Relaxed structures from a DFT study of Zr on Ag's site in Ag (Fm-3m)

They can include metastable forms and reference structures, such as a clean host or a free molecule. Learned potentials proposed many of the starting structures, and made any amorphous part.

A periodic cell (Ag215Zr), relaxed in r2SCAN:
216
Lattice="0 12.314 12.314 12.314 0 12.314 12.314 12.314 0" pbc="T T T"
Zr 0 0 0
Ag 2.073 2.073 0
Ag 4.117 4.117 0
Ag 6.157 6.157 0
Ag 8.197 8.197 0
Ag 10.241 10.241 0
Ag 2.073 0 2.073
Ag 0 2.073 2.073
Ag 4.115 2.06 2.06
Ag 2.06 4.115 2.06
Ag 6.161 4.106 2.054
Ag 4.106 6.161 2.054
Ag 8.208 6.153 2.054
Ag 6.153 8.208 2.054
Ag 10.254 8.199 2.06
Ag 12.314 10.241 2.073
Ag 8.199 10.254 2.06
Ag 10.241 12.314 2.073
Ag 4.117 0 4.117
Ag 2.06 2.06 4.115
Ag 6.161 2.054 4.106
Ag 0 4.117 4.117
Ag 4.109 4.109 4.109
Ag 8.21 4.104 4.104
Ag 2.054 6.161 4.106
Ag 6.157 6.157 4.105
Ag 10.26 6.153 4.106
Ag 4.104 8.21 4.104
Ag 8.205 8.205 4.109
Ag 12.314 8.197 4.117
Ag 6.153 10.26 4.106
Ag 10.254 10.254 4.115
Ag 8.197 12.314 4.117
Ag 12.314 12.314 4.098
Ag 6.157 0 6.157
Ag 4.106 2.054 6.161
Ag 8.208 2.054 6.153
Ag 2.054 4.106 6.161
Ag 6.157 4.105 6.157
Ag 10.26 4.106 6.153
Ag 0 6.157 6.157
Ag 4.105 6.157 6.157
Ag 8.208 6.157 6.157
Ag 12.314 6.157 6.157
Ag 2.054 8.208 6.153
Ag 6.157 8.208 6.157
Ag 10.26 8.208 6.161
Ag 14.368 8.208 6.161
Ag 4.106 10.26 6.153
Ag 8.208 10.26 6.161
Ag 12.314 10.263 6.156
Ag 16.42 10.26 6.161
Ag 6.157 12.314 6.157
Ag 10.263 12.314 6.156
Ag 14.365 12.314 6.156
Ag 8.208 14.368 6.161
Ag 12.314 14.365 6.156
Ag 10.26 16.42 6.161
Ag 8.197 0 8.197
Ag 6.153 2.054 8.208
Ag 10.254 2.06 8.199
Ag 4.104 4.104 8.21
Ag 8.205 4.109 8.205
Ag 12.314 4.117 8.197
Ag 2.054 6.153 8.208
Ag 6.157 6.157 8.208
Ag 10.26 6.161 8.208
Ag 14.368 6.161 8.208
Ag 0 8.197 8.197
Ag 4.109 8.205 8.205
Ag 8.21 8.21 8.21
Ag 12.314 8.211 8.211
Ag 16.418 8.21 8.21
Ag 2.06 10.254 8.199
Ag 6.161 10.26 8.208
Ag 10.263 10.263 8.211
Ag 14.365 10.263 8.211
Ag 18.467 10.26 8.208
Ag 4.117 12.314 8.197
Ag 8.211 12.314 8.211
Ag 12.314 12.314 8.208
Ag 16.417 12.314 8.211
Ag 6.161 14.368 8.208
Ag 10.263 14.365 8.211
Ag 14.365 14.365 8.211
Ag 8.21 16.418 8.21
Ag 12.314 16.417 8.211
Ag 10.26 18.467 8.208
Ag 10.241 0 10.241
Ag 12.314 2.073 10.241
Ag 0 10.241 10.241
Ag 2.073 12.314 10.241
Ag 8.199 2.06 10.254
Ag 6.153 4.106 10.26
Ag 10.254 4.115 10.254
Ag 4.106 6.153 10.26
Ag 8.208 6.161 10.26
Ag 12.314 6.156 10.263
Ag 16.42 6.161 10.26
Ag 2.06 8.199 10.254
Ag 6.161 8.208 10.26
Ag 10.263 8.211 10.263
Ag 14.365 8.211 10.263
Ag 18.467 8.208 10.26
Ag 4.115 10.254 10.254
Ag 8.211 10.263 10.263
Ag 12.314 10.262 10.262
Ag 16.417 10.263 10.263
Ag 6.156 12.314 10.263
Ag 10.262 12.314 10.262
Ag 14.366 12.314 10.262
Ag 18.472 12.314 10.263
Ag 8.211 14.365 10.263
Ag 12.314 14.366 10.262
Ag 16.417 14.365 10.263
Ag 6.161 16.42 10.26
Ag 10.263 16.417 10.263
Ag 14.365 16.417 10.263
Ag 8.208 18.467 10.26
Ag 12.314 18.472 10.263
Ag 10.241 2.073 12.314
Ag 8.197 4.117 12.314
Ag 12.314 4.098 12.314
Ag 6.157 6.157 12.314
Ag 10.263 6.156 12.314
Ag 14.365 6.156 12.314
Ag 4.117 8.197 12.314
Ag 8.211 8.211 12.314
Ag 12.314 8.208 12.314
Ag 16.417 8.211 12.314
Ag 2.073 10.241 12.314
Ag 6.156 10.263 12.314
Ag 10.262 10.262 12.314
Ag 14.366 10.262 12.314
Ag 18.472 10.263 12.314
Ag 4.098 12.314 12.314
Ag 8.208 12.314 12.314
Ag 12.314 12.314 12.314
Ag 16.42 12.314 12.314
Ag 20.53 12.314 12.314
Ag 6.156 14.365 12.314
Ag 10.262 14.366 12.314
Ag 14.366 14.366 12.314
Ag 18.472 14.365 12.314
Ag 8.211 16.417 12.314
Ag 12.314 16.42 12.314
Ag 16.417 16.417 12.314
Ag 10.263 18.472 12.314
Ag 14.365 18.472 12.314
Ag 12.314 20.53 12.314
Ag 8.208 6.161 14.368
Ag 12.314 6.156 14.365
Ag 6.161 8.208 14.368
Ag 10.263 8.211 14.365
Ag 14.365 8.211 14.365
Ag 8.211 10.263 14.365
Ag 12.314 10.262 14.366
Ag 16.417 10.263 14.365
Ag 6.156 12.314 14.365
Ag 10.262 12.314 14.366
Ag 14.366 12.314 14.366
Ag 18.472 12.314 14.365
Ag 8.211 14.365 14.365
Ag 12.314 14.366 14.366
Ag 16.417 14.365 14.365
Ag 20.513 14.374 14.374
Ag 10.263 16.417 14.365
Ag 14.365 16.417 14.365
Ag 18.467 16.42 14.368
Ag 22.568 16.429 14.374
Ag 12.314 18.472 14.365
Ag 16.42 18.467 14.368
Ag 14.374 20.513 14.374
Ag 16.429 22.568 14.374
Ag 10.26 6.161 16.42
Ag 8.21 8.21 16.418
Ag 12.314 8.211 16.417
Ag 6.161 10.26 16.42
Ag 10.263 10.263 16.417
Ag 14.365 10.263 16.417
Ag 8.211 12.314 16.417
Ag 12.314 12.314 16.42
Ag 16.417 12.314 16.417
Ag 10.263 14.365 16.417
Ag 14.365 14.365 16.417
Ag 18.467 14.368 16.42
Ag 22.568 14.374 16.429
Ag 12.314 16.417 16.417
Ag 16.418 16.418 16.418
Ag 20.519 16.423 16.423
Ag 14.368 18.467 16.42
Ag 18.471 18.471 16.419
Ag 16.423 20.519 16.423
Ag 14.374 22.568 16.429
Ag 10.26 8.208 18.467
Ag 8.208 10.26 18.467
Ag 12.314 10.263 18.472
Ag 10.263 12.314 18.472
Ag 14.365 12.314 18.472
Ag 12.314 14.365 18.472
Ag 16.42 14.368 18.467
Ag 14.368 16.42 18.467
Ag 18.471 16.419 18.471
Ag 16.419 18.471 18.471
Ag 20.522 18.471 18.471
Ag 18.471 20.522 18.471
Ag 12.314 12.314 20.53
Ag 14.374 14.374 20.513
Ag 16.423 16.423 20.519
Ag 18.471 18.471 20.522
Ag 20.519 20.519 20.519
Ag 22.568 22.568 20.513
Ag 16.429 14.374 22.568
Ag 14.374 16.429 22.568
Ag 22.568 20.513 22.568
Ag 20.513 22.568 22.568
